Relaxed point defects in Ga12P7SbAs4 (Cm)

Each is one defect in a periodic cell, named by the atoms that it adds and removes. Nearby atoms may have rearranged, and its site needn't be the most stable one. Unless it was free, the lattice is the bulk crystal's, which may come from another functional.

One interstitial Ga atom (As12Ga37P21Sb3, charge +1), relaxed in r2SCAN+rVV10:
73
Lattice="0 11.7476 0 10.1773 5.8738 -0.0022 0.0028 0 -12.9351" pbc="T T T"
Ga 2.196 3.923 -12.924
Ga 5.743 5.876 -12.929
Ga 5.74 13.703 -12.931
P 5.623 5.86 -10.551
Sb 9.016 7.813 -10.558
P 2.323 7.9 -10.572
P 5.564 9.774 -10.603
P 2.319 11.683 -10.567
Sb 9.02 11.797 -10.559
P 5.624 13.691 -10.552
Sb 9.035 15.677 -10.557
P 2.28 3.922 -10.522
Ga 4.521 3.902 -9.826
Ga 4.525 7.814 -9.828
Ga 4.527 11.742 -9.823
Ga 1.334 1.844 -9.702
Ga 1.331 5.989 -9.706
Ga 1.267 9.787 -9.638
Ga 7.632 9.809 -9.618
Ga 7.729 5.862 -9.542
Ga 7.732 13.746 -9.543
Ga 10.148 9.797 -8.608
As 4.546 3.919 -7.371
As 4.531 7.831 -7.376
As 4.532 11.754 -7.375
P 1.152 1.937 -7.283
P 1.15 5.885 -7.289
P 1.135 9.784 -7.281
P 7.919 5.865 -7.21
P 7.926 9.792 -7.22
P 7.92 13.729 -7.21
Ga 2.283 3.914 -6.477
Ga 5.681 5.876 -6.492
Ga 2.255 7.862 -6.489
Ga 5.652 9.786 -6.499
Ga 2.245 11.71 -6.486
Ga 5.681 13.709 -6.491
Ga 9.07 15.669 -6.461
Ga 9.052 7.792 -6.432
Ga 9.052 11.796 -6.431
As 5.662 5.862 -4.072
As 2.256 7.834 -4.056
P 9.066 7.821 -4.056
As 5.667 9.784 -4.08
As 2.249 11.74 -4.053
P 9.067 11.749 -4.056
As 5.662 13.703 -4.07
P 9.064 15.658 -4.076
As 2.247 3.912 -4.046
Ga 7.956 5.862 -3.291
Ga 7.962 9.785 -3.3
Ga 7.957 13.708 -3.29
Ga 1.099 1.95 -3.215
Ga 4.527 3.909 -3.21
Ga 1.102 5.879 -3.217
Ga 4.535 7.821 -3.232
Ga 1.088 9.786 -3.226
Ga 4.532 11.743 -3.232
P 7.926 5.881 -0.926
P 1.121 9.793 -0.858
P 7.929 9.797 -0.934
P 7.925 13.716 -0.924
P 1.136 1.958 -0.838
As 4.523 3.918 -0.773
P 1.133 5.882 -0.839
As 4.525 7.827 -0.802
As 4.521 11.752 -0.802
Ga 9.045 7.841 -0.227
Ga 9.043 11.753 -0.226
Ga 9.04 15.671 -0.211
Ga 2.2 7.851 -0.018
Ga 5.729 9.79 -0.039
Ga 2.198 11.736 -0.014

Sb in place of one Ga atom (As12Ga35P21Sb4, charge +1, atomic moments summing to 0.5 μB), loosely relaxed in r2SCAN+rVV10:
72
Lattice="0 11.7476 0 10.1773 5.8738 -0.0022 0.0028 0 -12.9351" pbc="T T T"
Ga 2.181 3.918 -12.908
Ga 2.176 7.834 -12.905
Ga 5.739 9.795 -12.924
Ga 2.199 11.754 -12.907
Ga 5.74 13.706 -12.919
P 5.339 5.849 -10.747
Sb 9.098 7.949 -10.609
Sb 9.051 15.645 -10.566
P 2.24 3.899 -10.521
P 2.235 7.848 -10.518
P 5.634 9.77 -10.544
P 2.302 11.743 -10.519
Sb 9.035 11.78 -10.548
P 5.626 13.687 -10.54
Ga 4.46 3.859 -9.835
Ga 4.466 7.851 -9.83
Ga 4.532 11.727 -9.808
Ga 1.304 1.926 -9.61
Ga 1.268 5.869 -9.63
Ga 1.289 9.817 -9.604
Sb 7.593 5.966 -9.484
Ga 7.742 9.832 -9.537
Ga 7.731 13.718 -9.53
As 4.569 3.926 -7.377
As 4.571 7.812 -7.372
As 4.547 11.746 -7.357
P 1.172 1.955 -7.259
P 1.151 5.868 -7.273
P 1.174 9.778 -7.252
P 7.949 9.782 -7.205
P 7.948 13.701 -7.198
P 8.037 5.851 -6.926
Ga 2.269 3.923 -6.51
Ga 2.269 7.811 -6.505
Ga 5.701 9.787 -6.5
Ga 2.258 11.743 -6.481
Ga 9.084 11.741 -6.461
Ga 5.701 13.704 -6.495
Ga 5.71 5.868 -6.449
Ga 9.135 7.881 -6.398
Ga 9.143 15.586 -6.388
As 2.245 3.911 -4.071
As 2.243 7.825 -4.065
As 5.67 9.789 -4.078
P 9.071 11.74 -4.069
As 5.676 13.695 -4.074
As 5.652 5.866 -4.035
P 9.081 7.84 -4.026
As 2.255 11.739 -4.043
P 9.087 15.633 -4.019
Ga 7.969 5.863 -3.313
Ga 7.959 9.795 -3.289
Ga 7.964 13.685 -3.275
Ga 1.116 1.955 -3.204
Ga 4.513 3.886 -3.238
Ga 1.1 5.866 -3.216
Ga 4.514 7.848 -3.237
Ga 1.115 9.782 -3.191
Ga 4.537 11.743 -3.214
P 7.9 5.888 -0.942
P 7.917 9.813 -0.927
P 7.922 13.712 -0.912
P 1.13 1.955 -0.833
As 4.49 3.881 -0.811
P 1.13 5.875 -0.837
As 4.482 7.878 -0.811
P 1.126 9.799 -0.818
As 4.522 11.753 -0.773
Ga 9.028 7.84 -0.275
Ga 9.046 11.758 -0.203
Ga 9.024 15.69 -0.247
Ga 5.665 5.88 -0.14

Sb in place of one Ga atom (As32Ga95P56Sb9, charge +2), loosely relaxed in r2SCAN+rVV10:
192
Lattice="-0.0028 -7.8318 12.9351 -0.0028 7.8318 12.9351 -20.3546 0 0.0044" pbc="T T T"
Ga -18.155 0.003 0.024
P -18.064 0 2.418
Sb -11.321 0.004 2.398
P -4.635 0.005 2.365
Ga -15.819 0.001 3.13
Ga -18.999 -1.965 3.334
Ga -8.915 0.005 3.31
Sb -2.329 -0.007 3.322
Ga -18.995 1.968 3.334
Ga -12.598 -1.954 3.397
Ga -12.598 1.961 3.397
As -5.676 -1.972 5.591
As -15.834 0.002 5.585
As -5.675 1.981 5.591
P -19.212 -1.957 5.681
P -12.439 -1.955 5.738
P -9.06 0.005 5.671
P -19.212 1.961 5.681
P -12.439 1.962 5.738
P -2.265 0.002 5.836
Ga -7.983 -1.956 6.448
Ga -7.982 1.966 6.448
Ga -11.307 -3.914 6.486
Ga -14.678 -1.958 6.451
Ga -1.084 -2.009 6.492
Ga -18.108 0.002 6.463
Ga -11.307 0.003 6.485
Ga -4.578 0.004 6.454
Ga -14.678 1.963 6.451
Ga -1.084 2.011 6.493
Ga -11.307 3.921 6.485
As -18.098 -3.914 8.891
P -11.287 -3.913 8.875
As -4.519 -3.911 8.884
As -14.686 -1.956 8.878
As -7.937 -1.953 8.889
P -1.103 -1.956 8.872
As -18.098 0.001 8.898
P -11.289 0.003 8.875
As -4.513 0.003 8.874
As -14.686 1.958 8.877
As -7.937 1.96 8.888
P -1.103 1.959 8.874
As -18.098 3.916 8.892
P -11.287 3.918 8.875
As -4.519 3.918 8.885
Ga -2.221 -3.916 9.634
Ga -2.216 0.001 9.646
Ga -2.221 3.919 9.635
Ga -19.246 -5.874 9.722
Ga -5.665 -5.871 9.721
Ga -15.817 -3.915 9.732
Ga -9.089 -3.913 9.735
Ga -19.245 -1.958 9.733
Ga -12.39 -1.956 9.657
Ga -5.666 -1.955 9.728
Ga -15.815 0.001 9.735
Ga -9.092 0.003 9.735
Ga -19.245 1.961 9.734
Ga -12.39 1.961 9.657
Ga -5.666 1.961 9.728
Ga -15.817 3.916 9.733
Ga -9.09 3.919 9.735
Ga -19.246 5.876 9.725
Ga -5.666 5.879 9.721
P -12.438 -5.871 12.019
P -2.264 -3.901 12.002
P -12.437 -1.955 12.02
P -2.261 0.003 12.01
P -12.437 1.962 12.02
P -2.264 3.906 12.003
P -12.438 5.878 12.019
P -19.219 -5.869 12.104
P -9.061 -3.91 12.112
P -19.23 -1.956 12.109
P -9.061 0.005 12.11
P -19.231 1.958 12.111
P -9.062 3.92 12.112
P -19.219 5.873 12.107
As -5.683 -5.855 12.168
As -15.838 -3.912 12.171
As -5.674 -1.946 12.168
As -15.841 0.003 12.173
As -5.675 1.956 12.167
As -15.839 3.917 12.172
As -5.682 5.864 12.167
Ga -1.134 -5.857 12.666
Ga -11.328 -3.913 12.743
Ga -1.138 -1.95 12.726
Ga -11.328 0.004 12.743
Ga -1.138 1.956 12.727
Ga -11.329 3.92 12.743
Ga -1.134 5.862 12.666
Ga -4.449 -3.902 12.94
Ga -4.449 3.91 12.94
Ga -14.618 -5.871 12.962
Ga -8.014 -5.869 12.97
Ga -18.154 -3.906 12.965
Ga -14.617 -1.953 12.962
Ga -8.005 -1.951 12.97
Ga -18.161 0.001 12.969
Ga -4.445 0.005 12.954
Ga -14.617 1.959 12.963
Ga -8.006 1.962 12.971
Ga -18.156 3.909 12.966
Ga -14.618 5.875 12.962
Ga -8.014 5.879 12.97
P -14.721 -5.874 15.34
Sb -1.056 -5.626 15.284
Sb -11.322 -3.914 15.331
P -4.563 -3.893 15.324
P -14.712 -1.952 15.34
Sb -1.118 -1.943 15.325
Sb -11.323 0.003 15.332
P -4.544 0.003 15.333
P -14.714 1.958 15.34
Sb -1.118 1.95 15.325
Sb -11.323 3.921 15.332
P -4.564 3.899 15.325
Sb -1.055 5.624 15.283
P -14.721 5.877 15.34
P -7.898 -5.871 15.359
P -18.039 -3.902 15.359
P -7.896 -1.951 15.356
P -18.051 0.001 15.358
P -7.896 1.96 15.358
P -18.043 3.905 15.359
P -7.895 5.881 15.359
Ga -5.69 -5.813 16.082
Ga -15.806 -3.91 16.066
Ga -5.678 -1.936 16.064
Ga -15.819 0.002 16.065
Ga -5.677 1.942 16.064
Ga -15.809 3.913 16.066
Ga -5.687 5.822 16.082
Ga -8.915 -3.904 16.243
Ga -8.917 0.004 16.241
Ga -8.914 3.915 16.241
Ga -19.056 -1.95 16.252
Ga -12.596 -1.954 16.332
Ga -2.437 0.002 16.333
Ga -19.057 1.952 16.251
Ga -12.597 1.959 16.332
Ga -2.499 -3.824 16.382
Ga -2.5 3.828 16.382
As -15.836 -3.911 18.52
As -5.673 -1.947 18.52
As -15.84 0.003 18.519
As -5.673 1.956 18.52
As -15.835 3.916 18.52
P -9.064 -3.908 18.606
P -19.23 -1.954 18.61
P -9.061 0.006 18.605
P -19.229 1.958 18.609
P -9.065 3.919 18.605
P -2.274 -3.896 18.701
P -12.443 -1.954 18.673
P -2.267 0.002 18.674
P -12.443 1.96 18.673
P -2.275 3.9 18.7
Ga -18.116 -3.899 19.386
Ga -4.526 -3.896 19.401
Ga -14.682 -1.951 19.386
Ga -7.971 -1.95 19.379
Ga -1.11 -1.938 19.424
Ga -18.123 0.002 19.381
Ga -11.306 0.003 19.419
Ga -4.512 0.005 19.386
Ga -1.11 1.942 19.422
Ga -14.681 1.957 19.386
Ga -7.972 1.963 19.379
Ga -18.115 3.903 19.386
Ga -4.527 3.905 19.4
As -14.69 -1.958 21.813
As -7.942 -1.954 21.823
P -1.107 -1.954 21.814
As -18.1 0 21.825
P -11.293 0.003 21.809
As -4.514 0.003 21.819
As -14.689 1.959 21.813
As -7.941 1.961 21.823
P -1.107 1.957 21.812
Ga -12.394 -1.956 22.591
Ga -2.218 0.001 22.581
Ga -12.393 1.961 22.591
Ga -15.82 0.001 22.667
Ga -9.094 0.004 22.667
P -9.065 0.004 25.044
P -2.26 0.002 24.971
As -15.843 0.002 25.107
Ga -11.332 0.004 25.679
Ga -4.471 0.005 25.821

P in place of one Ga atom (As32Ga95P57Sb8, charge +2), relaxed in r2SCAN+rVV10:
192
Lattice="-0.0028 -7.8318 12.9351 -0.0028 7.8318 12.9351 -20.3546 0 0.0044" pbc="T T T"
Ga -18.156 0 0.027
P -18.057 0 2.417
Sb -11.311 0.001 2.4
P -4.435 0.001 2.46
Ga -15.814 0 3.132
Ga -19.044 -1.938 3.33
Ga -8.902 0.001 3.314
P -2.389 0.002 3.335
Ga -19.044 1.938 3.329
Ga -12.595 -1.959 3.394
Ga -12.595 1.96 3.394
As -5.679 -1.983 5.596
As -15.834 0.001 5.585
P -2.283 0.001 5.592
As -5.679 1.987 5.595
P -19.218 -1.959 5.679
P -12.441 -1.959 5.737
P -9.063 0.001 5.673
P -19.218 1.96 5.678
P -12.441 1.961 5.736
Ga -14.68 -1.961 6.45
Ga -1.108 -1.996 6.43
Ga -4.558 0.002 6.395
Ga -7.985 1.963 6.45
Ga -1.108 1.998 6.43
Ga -11.305 -3.917 6.485
Ga -7.985 -1.96 6.45
Ga -18.114 0.001 6.455
Ga -11.312 0.001 6.486
Ga -14.68 1.962 6.45
Ga -11.305 3.919 6.485
P -1.113 -1.948 8.829
As -4.494 0.001 8.829
P -1.113 1.948 8.829
As -18.106 -3.918 8.889
P -11.284 -3.917 8.877
As -4.518 -3.922 8.893
As -14.687 -1.96 8.877
As -7.935 -1.955 8.89
As -18.094 0 8.89
P -11.293 0.001 8.876
As -14.688 1.961 8.878
As -7.935 1.958 8.889
As -18.106 3.919 8.889
P -11.284 3.918 8.877
As -4.518 3.925 8.893
Ga -2.213 -3.915 9.63
Ga -2.213 0 9.633
Ga -2.213 3.916 9.629
Ga -19.255 -5.875 9.734
Ga -5.657 -5.885 9.74
Ga -15.824 -3.916 9.731
Ga -9.083 -3.919 9.735
Ga -19.256 -1.955 9.714
Ga -12.391 -1.961 9.658
Ga -5.655 -1.948 9.708
Ga -15.813 0 9.735
Ga -9.093 0.001 9.733
Ga -19.256 1.956 9.714
Ga -12.391 1.962 9.658
Ga -5.655 1.951 9.708
Ga -15.824 3.916 9.731
Ga -9.083 3.921 9.735
Ga -19.255 5.875 9.734
Ga -5.657 5.888 9.74
P -12.437 -5.872 12.02
P -2.257 -3.909 12.008
P -12.435 -1.959 12.021
P -2.261 0 11.998
P -12.435 1.961 12.022
P -2.257 3.91 12.007
P -12.437 5.874 12.02
P -19.232 -5.871 12.122
P -9.055 -3.916 12.112
P -19.233 -1.954 12.096
P -9.062 0.001 12.109
P -19.233 1.955 12.095
P -9.055 3.919 12.112
P -19.232 5.872 12.122
As -5.662 -5.874 12.192
As -15.842 -3.915 12.171
As -5.672 -1.944 12.152
As -15.836 0.001 12.172
As -5.673 1.946 12.151
As -15.842 3.917 12.171
As -5.662 5.876 12.193
Ga -1.147 -5.877 12.699
Ga -11.324 -3.916 12.746
Ga -1.137 -1.951 12.723
Ga -11.329 0.001 12.747
Ga -1.137 1.952 12.722
Ga -11.324 3.919 12.746
Ga -1.148 5.879 12.698
Ga -4.416 -7.83 12.935
Ga -4.447 -3.897 12.937
Ga -4.447 3.899 12.936
Ga -14.619 -5.872 12.962
Ga -8.002 -5.877 12.971
Ga -18.163 -3.906 12.962
Ga -14.617 -1.959 12.964
Ga -8.001 -1.954 12.969
Ga -18.16 0.001 12.959
Ga -4.443 0.001 12.952
Ga -14.618 1.961 12.964
Ga -8.001 1.957 12.969
Ga -18.163 3.906 12.962
Ga -14.619 5.873 12.962
Ga -8.002 5.879 12.972
P -14.721 -5.874 15.34
Sb -11.301 -3.922 15.336
P -4.562 -3.885 15.321
P -14.726 -1.969 15.342
Sb -1.121 -1.967 15.32
Sb -11.336 0.001 15.337
P -4.541 0.001 15.331
P -14.726 1.969 15.342
Sb -1.121 1.969 15.319
Sb -11.302 3.924 15.336
P -4.562 3.887 15.321
P -14.72 5.874 15.34
P -7.853 -5.896 15.359
Sb -1.171 -5.821 15.353
P -18.085 -3.921 15.355
P -7.895 -1.953 15.357
P -18.054 0.001 15.351
P -7.894 1.956 15.357
P -18.085 3.921 15.355
Sb -1.171 5.826 15.352
P -7.852 5.899 15.36
Ga -5.634 -5.829 16.09
Ga -15.839 -3.926 16.061
Ga -5.677 -1.934 16.062
Ga -15.82 0 16.06
Ga -5.676 1.936 16.062
Ga -15.838 3.926 16.061
Ga -5.633 5.831 16.091
Ga -8.884 -3.923 16.24
Ga -19.063 -1.949 16.248
Ga -8.923 0.002 16.24
Ga -19.064 1.95 16.248
Ga -8.885 3.926 16.24
Ga -12.599 -1.97 16.329
Ga -2.427 0.001 16.319
Ga -12.6 1.972 16.329
Ga -2.491 -3.862 16.366
Ga -2.49 3.864 16.366
As -15.841 -3.915 18.517
As -5.677 -1.95 18.518
As -15.839 0 18.517
As -5.677 1.954 18.517
As -15.842 3.916 18.517
P -9.062 -3.91 18.604
P -19.232 -1.952 18.607
P -9.066 0.002 18.605
P -19.232 1.952 18.607
P -9.062 3.913 18.604
P -2.282 -3.888 18.687
P -12.443 -1.958 18.671
P -2.271 0.001 18.663
P -12.443 1.96 18.671
P -2.282 3.89 18.687
Ga -18.123 -3.898 19.382
Ga -4.525 -3.892 19.407
Ga -14.683 -1.957 19.382
Ga -7.971 -1.952 19.383
Ga -1.113 -1.937 19.414
Ga -18.123 0 19.382
Ga -11.309 0.001 19.42
Ga -4.515 0.002 19.378
Ga -1.113 1.939 19.414
Ga -14.683 1.957 19.382
Ga -7.971 1.956 19.383
Ga -18.123 3.899 19.382
Ga -4.525 3.896 19.407
As -14.693 -1.959 21.811
As -7.932 -1.952 21.83
P -1.106 -1.956 21.803
As -18.106 0 21.829
P -11.295 0.001 21.811
As -4.516 0.002 21.809
As -14.693 1.959 21.81
As -7.932 1.954 21.83
P -1.105 1.957 21.803
Ga -12.396 -1.959 22.591
Ga -2.219 0.001 22.557
Ga -12.396 1.959 22.591
Ga -15.823 0 22.666
Ga -9.095 0.001 22.669
P -2.254 0.001 24.937
P -9.064 0.001 25.047
As -15.842 0.001 25.106
Ga -11.333 0.001 25.68

As in place of one Ga atom (As33Ga95P56Sb8, charge +2), relaxed in r2SCAN+rVV10:
192
Lattice="-0.0028 -7.8318 12.9351 -0.0028 7.8318 12.9351 -20.3546 0 0.0044" pbc="T T T"
Ga -18.158 0.001 0.029
P -18.064 0 2.421
Sb -11.318 0.001 2.403
P -4.515 0.002 2.427
Ga -15.819 0 3.133
Ga -19.03 -1.951 3.333
Ga -8.909 0.002 3.314
As -2.353 0.001 3.328
Ga -19.032 1.949 3.333
Ga -12.599 -1.957 3.399
Ga -12.599 1.96 3.399
As -5.676 -1.978 5.597
As -15.838 0.001 5.587
As -5.675 1.984 5.596
P -19.218 -1.959 5.681
P -12.442 -1.957 5.741
P -9.062 0.003 5.674
P -2.275 0.001 5.698
P -19.219 1.961 5.681
P -12.442 1.959 5.741
Ga -4.564 0.003 6.423
Ga -11.307 -3.915 6.488
Ga -14.682 -1.96 6.454
Ga -7.983 -1.957 6.453
Ga -1.101 -1.999 6.459
Ga -18.115 0.001 6.461
Ga -11.309 0.001 6.489
Ga -14.682 1.962 6.453
Ga -7.982 1.963 6.452
Ga -1.101 2.001 6.459
Ga -11.306 3.918 6.487
As -18.105 -3.916 8.895
P -11.285 -3.914 8.879
As -4.521 -3.917 8.894
As -14.689 -1.959 8.881
As -7.937 -1.954 8.892
P -1.113 -1.948 8.853
As -18.1 -0.001 8.895
P -11.291 0.002 8.879
As -4.502 0.001 8.852
As -14.688 1.958 8.88
As -7.937 1.958 8.892
P -1.113 1.95 8.852
As -18.106 3.915 8.895
P -11.285 3.917 8.878
As -4.522 3.92 8.895
Ga -2.22 -3.914 9.636
Ga -2.218 0.001 9.646
Ga -2.22 3.915 9.636
Ga -19.255 -5.875 9.731
Ga -5.663 -5.879 9.735
Ga -15.823 -3.916 9.735
Ga -9.087 -3.915 9.741
Ga -19.255 -1.956 9.726
Ga -12.391 -1.959 9.661
Ga -5.662 -1.951 9.722
Ga -15.818 -0.001 9.737
Ga -9.093 0.002 9.739
Ga -19.255 1.955 9.726
Ga -12.391 1.961 9.661
Ga -5.662 1.954 9.722
Ga -15.824 3.914 9.734
Ga -9.087 3.918 9.741
Ga -19.255 5.874 9.732
Ga -5.663 5.883 9.736
P -12.438 -5.873 12.022
P -2.259 -3.906 12.01
P -12.437 -1.959 12.025
P -2.26 0.001 12.011
P -12.437 1.962 12.025
P -2.259 3.909 12.01
P -12.438 5.876 12.022
P -19.23 -5.872 12.117
P -9.056 -3.916 12.118
P -19.235 -1.956 12.105
P -9.063 0.003 12.114
P -19.235 1.957 12.105
P -9.057 3.921 12.118
P -19.229 5.873 12.118
As -5.671 -5.868 12.186
As -15.844 -3.915 12.174
As -5.672 -1.947 12.164
As -15.844 0.001 12.175
As -5.673 1.952 12.164
As -15.844 3.916 12.174
As -5.671 5.873 12.187
Ga -1.143 -5.87 12.694
Ga -11.325 -3.916 12.747
Ga -1.139 -1.951 12.728
Ga -11.33 0.002 12.747
Ga -1.138 1.954 12.727
Ga -11.326 3.921 12.748
Ga -1.142 5.872 12.694
Ga -4.447 -3.901 12.941
Ga -4.447 3.906 12.941
Ga -14.62 -5.872 12.963
Ga -8.006 -5.875 12.977
Ga -18.163 -3.908 12.966
Ga -14.62 -1.957 12.964
Ga -8.002 -1.953 12.971
Ga -18.165 0.001 12.967
Ga -4.445 0.003 12.953
Ga -14.62 1.959 12.964
Ga -8.003 1.96 12.971
Ga -18.163 3.909 12.966
Ga -14.62 5.873 12.963
Ga -8.006 5.881 12.977
P -14.723 -5.874 15.342
Sb -1.132 -5.73 15.335
Sb -11.311 -3.921 15.336
P -4.566 -3.885 15.325
P -14.722 -1.962 15.342
Sb -1.119 -1.96 15.323
Sb -11.334 0.001 15.336
P -4.544 0.002 15.332
P -14.722 1.964 15.343
Sb -1.118 1.96 15.322
Sb -11.311 3.924 15.337
P -4.566 3.889 15.325
Sb -1.13 5.73 15.335
P -14.723 5.875 15.342
P -7.869 -5.886 15.366
P -18.071 -3.915 15.359
P -7.896 -1.951 15.358
P -18.056 -0.002 15.357
P -7.895 1.956 15.359
P -18.072 3.913 15.359
P -7.867 5.892 15.365
Ga -5.653 -5.824 16.091
Ga -15.828 -3.919 16.066
Ga -5.679 -1.933 16.068
Ga -15.822 0 16.066
Ga -5.678 1.937 16.068
Ga -15.829 3.92 16.066
Ga -5.651 5.829 16.091
Ga -8.898 -3.915 16.245
Ga -8.923 0.002 16.245
Ga -8.897 3.92 16.244
Ga -19.063 -1.952 16.253
Ga -12.6 -1.964 16.333
Ga -2.438 0.001 16.332
Ga -19.063 1.948 16.252
Ga -12.6 1.966 16.333
Ga -2.505 -3.842 16.383
Ga -2.503 3.842 16.381
As -15.843 -3.914 18.522
As -5.674 -1.948 18.523
As -15.845 0.001 18.522
As -5.675 1.954 18.524
As -15.843 3.915 18.522
P -9.062 -3.91 18.609
P -19.234 -1.954 18.611
P -9.063 0.003 18.61
P -19.233 1.954 18.61
P -9.063 3.916 18.608
P -2.281 -3.891 18.7
P -12.445 -1.957 18.676
P -2.27 0.002 18.673
P -12.445 1.961 18.676
P -2.281 3.893 18.699
Ga -18.123 -3.9 19.388
Ga -4.528 -3.894 19.41
Ga -14.686 -1.954 19.387
Ga -7.971 -1.952 19.385
Ga -1.113 -1.938 19.422
Ga -18.128 0 19.387
Ga -11.309 0.002 19.419
Ga -4.513 0.003 19.387
Ga -1.112 1.941 19.422
Ga -14.686 1.957 19.388
Ga -7.971 1.959 19.385
Ga -18.123 3.901 19.389
Ga -4.527 3.9 19.409
As -14.693 -1.96 21.815
As -7.939 -1.955 21.83
P -1.11 -1.957 21.812
As -18.106 -0.001 21.834
P -11.295 0.002 21.81
As -4.515 0.002 21.819
As -14.693 1.958 21.816
As -7.939 1.958 21.83
P -1.111 1.958 21.811
Ga -12.395 -1.958 22.593
Ga -2.219 0 22.574
Ga -12.395 1.96 22.594
Ga -15.824 -0.001 22.669
Ga -9.096 0.002 22.671
P -9.063 0.003 25.048
P -2.257 0.001 24.958
As -15.845 0.001 25.109
Ga -11.33 0.002 25.683
Ga -4.442 0.003 25.859
